Relaxed structures from a DFT study of SiHF adsorbed on Si-terminated Mo5Si3(110)

They can include metastable forms and reference structures, such as a clean host or a free molecule. Learned potentials proposed many of the starting structures, and made any amorphous part.

A slab (FHMo30Si25), relaxed in rev-vdW-DF2 with the first 21 atoms held:
57
Lattice="10.0396 0 0 -0.743 10.012 0 0 0 22.5" pbc="T T F"
Si 9.141 0.834 6
Si 7.344 2.503 6
Si 5.547 4.172 6
Si 3.75 5.84 6
Si 1.953 7.509 6
Si 0.156 9.178 6
Mo 6.842 0.161 7.01
Mo 1.4 1.508 7.01
Mo 3.248 3.498 7.01
Mo 7.846 4.845 7.01
Mo -0.346 6.835 7.01
Mo 4.251 8.183 7.01
Si 4.121 0.834 7.129
Si 0.527 4.172 7.129
Si 6.973 7.509 7.129
Mo 8.93 2.409 8.058
Mo 5.758 2.597 8.058
Mo 5.335 5.746 8.058
Mo 2.164 5.935 8.058
Mo 1.741 9.083 8.058
Mo 8.61 9.272 8.058
Mo 5.006 0.013 9.433
Si 0.773 0.839 9.379
Si 7.454 0.827 9.407
Mo 3.239 1.653 9.421
Mo 1.408 3.354 9.426
Si 3.869 4.173 9.379
Si 7.226 4.169 9.38
Mo -0.353 4.989 9.426
Mo 7.856 6.689 9.421
Si 0.282 7.504 9.38
Si 3.633 7.523 9.407
Mo 6.086 8.332 9.442
Mo 8.936 2.412 10.724
Mo 5.75 2.576 10.729
Mo 5.349 5.767 10.723
Mo 2.161 5.928 10.724
Mo 1.762 9.094 10.729
Mo 8.59 9.257 10.723
Mo 1.406 1.509 11.736
Mo 3.247 3.493 11.737
Mo 7.849 4.845 11.739
Mo -0.345 6.832 11.739
Si 4.102 0.852 11.802
Si 0.528 4.171 11.833
Si 7 7.483 11.808
Mo 6.879 0.184 11.869
Mo 4.231 8.144 11.87
Si 5.549 4.171 12.742
Si 0.156 9.176 12.742
Si 9.172 0.827 12.768
Si 7.341 2.527 12.771
Si 3.759 5.81 12.768
Si 1.928 7.51 12.771
Si 5.267 9.093 13.957
H 6.13 8.296 14.895
F 4.335 9.957 14.981

A slab (FHMo30Si25), relaxed in rev-vdW-DF2 with the first 21 atoms held:
57
Lattice="10.0396 0 0 -0.743 10.012 0 0 0 22.5" pbc="T T F"
Si 9.141 0.834 6
Si 7.344 2.503 6
Si 5.547 4.172 6
Si 3.75 5.84 6
Si 1.953 7.509 6
Si 0.156 9.178 6
Mo 6.842 0.161 7.01
Mo 1.4 1.508 7.01
Mo 3.248 3.498 7.01
Mo 7.846 4.845 7.01
Mo -0.346 6.835 7.01
Mo 4.251 8.183 7.01
Si 4.121 0.834 7.129
Si 0.527 4.172 7.129
Si 6.973 7.509 7.129
Mo 8.93 2.409 8.058
Mo 5.758 2.597 8.058
Mo 5.335 5.746 8.058
Mo 2.164 5.935 8.058
Mo 1.741 9.083 8.058
Mo 8.61 9.272 8.058
Mo 5.002 0.017 9.426
Si 0.78 0.832 9.381
Si 7.463 0.836 9.379
Mo 3.241 1.652 9.426
Mo 1.41 3.352 9.422
Si 3.877 4.167 9.381
Si 7.226 4.186 9.407
Mo -0.36 4.995 9.441
Mo 7.857 6.687 9.433
Si 0.266 7.502 9.407
Si 3.624 7.514 9.379
Mo 6.09 8.328 9.421
Mo 8.943 2.43 10.723
Mo 5.756 2.591 10.725
Mo 5.355 5.757 10.729
Mo 2.143 5.92 10.723
Mo 1.748 9.087 10.725
Mo 8.601 9.252 10.729
Mo 6.841 0.155 11.737
Mo 1.404 1.508 11.739
Mo 3.249 3.494 11.739
Mo 4.256 8.185 11.736
Si 4.122 0.834 11.833
Si 0.555 4.146 11.808
Si 6.952 7.528 11.801
Mo 7.825 4.808 11.87
Mo -0.311 6.859 11.87
Si 9.143 0.834 12.742
Si 3.749 5.839 12.742
Si 7.354 2.474 12.768
Si 5.522 4.175 12.772
Si 1.982 7.501 12.768
Si 0.151 9.202 12.771
Si 8.851 5.766 13.96
H -0.335 4.972 14.908
F 7.915 6.636 14.975

A slab (FHMo30Si25), relaxed in rev-vdW-DF2 with the first 21 atoms held:
57
Lattice="10.0396 0 0 -0.743 10.012 0 0 0 22.5" pbc="T T F"
Si 9.141 0.834 6
Si 7.344 2.503 6
Si 5.547 4.172 6
Si 3.75 5.84 6
Si 1.953 7.509 6
Si 0.156 9.178 6
Mo 6.842 0.161 7.01
Mo 1.4 1.508 7.01
Mo 3.248 3.498 7.01
Mo 7.846 4.845 7.01
Mo -0.346 6.835 7.01
Mo 4.251 8.183 7.01
Si 4.121 0.834 7.129
Si 0.527 4.172 7.129
Si 6.973 7.509 7.129
Mo 8.93 2.409 8.058
Mo 5.758 2.597 8.058
Mo 5.335 5.746 8.058
Mo 2.164 5.935 8.058
Mo 1.741 9.083 8.058
Mo 8.61 9.272 8.058
Mo 5.001 0.021 9.423
Si 0.772 0.838 9.37
Si 7.464 0.838 9.374
Mo 3.233 1.659 9.428
Mo 1.404 3.358 9.427
Si 3.867 4.176 9.371
Si 7.238 4.176 9.376
Mo -0.363 5.005 9.449
Si 0.274 7.493 9.391
Si 3.62 7.516 9.375
Mo 6.082 8.34 9.417
Mo 7.845 6.699 9.511
Mo 8.926 2.42 10.738
Mo 5.752 2.603 10.708
Mo 5.359 5.769 10.713
Mo 2.141 5.949 10.743
Mo 1.742 9.091 10.711
Mo 8.613 9.242 10.725
Mo 6.833 0.178 11.725
Mo 1.409 1.548 11.712
Mo 3.23 3.505 11.718
Mo 4.254 8.201 11.721
Si 4.123 0.84 11.828
Si 0.528 4.173 11.804
Mo 7.785 4.756 11.841
Mo -0.292 6.898 11.934
Si 6.913 7.599 11.867
Si 9.147 0.817 12.73
Si 3.769 5.846 12.73
Si 7.326 2.445 12.815
Si 5.481 4.147 12.76
Si 2.024 7.557 12.814
Si 0.211 9.278 12.767
Si 8.023 6.223 13.672
H -0.494 6.865 13.747
F 7.627 6.605 15.182

A slab (FHMo30Si25), relaxed in rev-vdW-DF2 with the first 21 atoms held:
57
Lattice="10.0396 0 0 -0.743 10.012 0 0 0 22.5" pbc="T T F"
Si 9.141 0.834 6
Si 7.344 2.503 6
Si 5.547 4.172 6
Si 3.75 5.84 6
Si 1.953 7.509 6
Si 0.156 9.178 6
Mo 6.842 0.161 7.01
Mo 1.4 1.508 7.01
Mo 3.248 3.498 7.01
Mo 7.846 4.845 7.01
Mo -0.346 6.835 7.01
Mo 4.251 8.183 7.01
Si 4.121 0.834 7.129
Si 0.527 4.172 7.129
Si 6.973 7.509 7.129
Mo 8.93 2.409 8.058
Mo 5.758 2.597 8.058
Mo 5.335 5.746 8.058
Mo 2.164 5.935 8.058
Mo 1.741 9.083 8.058
Mo 8.61 9.272 8.058
Mo 5.011 0.002 9.449
Si 0.781 0.83 9.371
Si 7.45 0.83 9.377
Mo 3.244 1.647 9.427
Mo 1.415 3.347 9.427
Si 3.876 4.168 9.37
Si 7.223 4.168 9.374
Mo -0.353 4.985 9.424
Mo 7.864 6.678 9.417
Si 0.286 7.502 9.375
Si 3.631 7.524 9.39
Mo 6.1 8.32 9.511
Mo 8.935 2.404 10.708
Mo 5.761 2.586 10.738
Mo 5.331 5.776 10.725
Mo 2.163 5.928 10.711
Mo 1.763 9.069 10.743
Mo 8.586 9.25 10.713
Mo 1.418 1.502 11.718
Mo 3.238 3.458 11.712
Mo 7.852 4.829 11.726
Mo -0.348 6.818 11.721
Mo 6.903 0.252 11.843
Si 4.12 0.834 11.805
Si 0.524 4.167 11.828
Si 7.032 7.419 11.867
Mo 4.197 8.12 11.932
Si 5.539 4.188 12.73
Si 0.137 9.174 12.73
Si 9.208 0.861 12.761
Si 7.361 2.563 12.816
Si 3.693 5.74 12.768
Si 1.882 7.462 12.813
H 4.389 8.16 13.741
Si 5.92 8.792 13.671
F 6.31 8.398 15.18

A slab (FHMo30Si25), relaxed in rev-vdW-DF2 with the first 21 atoms held:
57
Lattice="10.0396 0 0 -0.743 10.012 0 0 0 22.5" pbc="T T F"
Si 9.141 0.834 6
Si 7.344 2.503 6
Si 5.547 4.172 6
Si 3.75 5.84 6
Si 1.953 7.509 6
Si 0.156 9.178 6
Mo 6.842 0.161 7.01
Mo 1.4 1.508 7.01
Mo 3.248 3.498 7.01
Mo 7.846 4.845 7.01
Mo -0.346 6.835 7.01
Mo 4.251 8.183 7.01
Si 4.121 0.834 7.129
Si 0.527 4.172 7.129
Si 6.973 7.509 7.129
Mo 8.93 2.409 8.058
Mo 5.758 2.597 8.058
Mo 5.335 5.746 8.058
Mo 2.164 5.935 8.058
Mo 1.741 9.083 8.058
Mo 8.61 9.272 8.058
Mo 5.003 0.013 9.428
Si 0.773 0.834 9.385
Si 7.469 0.828 9.381
Mo 3.239 1.656 9.428
Mo 1.409 3.349 9.421
Si 3.867 4.175 9.382
Si 7.203 4.184 9.375
Mo -0.357 4.989 9.427
Mo 7.85 6.69 9.433
Si 0.285 7.501 9.381
Si 3.631 7.497 9.38
Mo 6.089 8.323 9.432
Mo 8.952 2.423 10.722
Mo 5.727 2.584 10.716
Mo 2.165 5.906 10.741
Mo 1.758 9.117 10.719
Mo 8.593 9.25 10.738
Mo 5.321 5.749 10.78
Mo 6.826 0.148 11.735
Mo 7.878 4.853 11.713
Mo -0.351 6.818 11.73
Mo 4.268 8.232 11.724
Si 4.116 0.844 11.839
Mo 1.4 1.503 11.764
Mo 3.246 3.485 11.811
Si 0.532 4.173 11.807
Si 6.972 7.503 11.842
Si 7.336 2.492 12.728
Si 1.947 7.523 12.717
Si 9.139 0.835 12.764
Si 5.594 4.153 12.767
Si 0.157 9.173 12.763
Si 3.784 5.927 12.893
Si 3.001 4.035 14.216
F 1.557 4.356 14.899
H 3.87 3.771 15.404
